Relaxed crystal structures

NiRhCuSn (F-43m), relaxed in r2SCAN:
{"group": "F-43m", "cell": {"a": 6.056}, "sites": [["Sn", "4a", 0, 0, 0], ["Cu", "4b", 0.5, 0.5, 0.5], ["Ni", "4c", 0.25, 0.25, 0.25], ["Rh", "4d", 0.75, 0.75, 0.75]]}

NiRhZnGa (F-43m), relaxed in r2SCAN:
{"group": "F-43m", "cell": {"a": 5.87}, "sites": [["Ga", "4a", 0, 0, 0], ["Zn", "4b", 0.5, 0.5, 0.5], ["Ni", "4c", 0.25, 0.25, 0.25], ["Rh", "4d", 0.75, 0.75, 0.75]]}

NiRhZnGa (I-4m2), relaxed in r2SCAN:
{"group": "I-4m2", "cell": {"a": 4.02, "c": 6.262}, "sites": [["Ga", "2a", 0, 0, 0], ["Zn", "2b", 0, 0, 0.5], ["Ni", "2c", 0, 0.5, 0.25], ["Rh", "2d", 0, 0.5, 0.75]]}

NiRhZnAl (F-43m), relaxed in r2SCAN:
{"group": "F-43m", "cell": {"a": 5.851}, "sites": [["Al", "4a", 0, 0, 0], ["Zn", "4b", 0.5, 0.5, 0.5], ["Ni", "4c", 0.25, 0.25, 0.25], ["Rh", "4d", 0.75, 0.75, 0.75]]}

NiIrZnGa (F-43m), relaxed in r2SCAN:
{"group": "F-43m", "cell": {"a": 5.903}, "sites": [["Ga", "4a", 0, 0, 0], ["Zn", "4b", 0.5, 0.5, 0.5], ["Ni", "4c", 0.25, 0.25, 0.25], ["Ir", "4d", 0.75, 0.75, 0.75]]}

NiIrZnGa (R-3m), relaxed in r2SCAN:
{"group": "R-3m", "cell": {"a": 4.179, "c": 20.468}, "sites": [["Ni", "3a", 0, 0, 0], ["Ni", "3b", 0, 0, 0.5], ["Zn", "6c", 0, 0, 0.1278], ["Ir", "6c", 0, 0, 0.2538], ["Ga", "6c", 0, 0, 0.3779]]}

NiIrZnAl (R-3m), relaxed in r2SCAN:
{"group": "R-3m", "cell": {"a": 4.152, "c": 20.433}, "sites": [["Ni", "3a", 0, 0, 0], ["Ni", "3b", 0, 0, 0.5], ["Zn", "6c", 0, 0, 0.1266], ["Ir", "6c", 0, 0, 0.253], ["Al", "6c", 0, 0, 0.3758]]}

NiIrZnAl (R3m), relaxed in r2SCAN:
{"group": "R3m", "cell": {"a": 4.143, "c": 20.441}, "sites": [["Ir", "3a", 0, 0, 0.003], ["Al", "3a", 0, 0, 0.1307], ["Ni", "3a", 0, 0, 0.2537], ["Al", "3a", 0, 0, 0.3764], ["Ni", "3a", 0, 0, 0.4993], ["Zn", "3a", 0, 0, 0.6211], ["Ir", "3a", 0, 0, 0.755], ["Zn", "3a", 0, 0, 0.8786]]}

NiIrZnGa (R3m), relaxed in r2SCAN:
{"group": "R3m", "cell": {"a": 4.162, "c": 20.527}, "sites": [["Ir", "3a", 0, 0, 0.003], ["Ga", "3a", 0, 0, 0.1338], ["Ni", "3a", 0, 0, 0.2543], ["Ga", "3a", 0, 0, 0.3745], ["Ni", "3a", 0, 0, 0.4973], ["Zn", "3a", 0, 0, 0.6196], ["Ir", "3a", 0, 0, 0.7553], ["Zn", "3a", 0, 0, 0.8796]]}

NiRhZnAl (R3m), relaxed in r2SCAN:
{"group": "R3m", "cell": {"a": 4.123, "c": 20.385}, "sites": [["Rh", "3a", 0, 0, 0.003], ["Al", "3a", 0, 0, 0.1297], ["Ni", "3a", 0, 0, 0.2512], ["Al", "3a", 0, 0, 0.3759], ["Ni", "3a", 0, 0, 0.5005], ["Zn", "3a", 0, 0, 0.622], ["Rh", "3a", 0, 0, 0.7541], ["Zn", "3a", 0, 0, 0.8782]]}
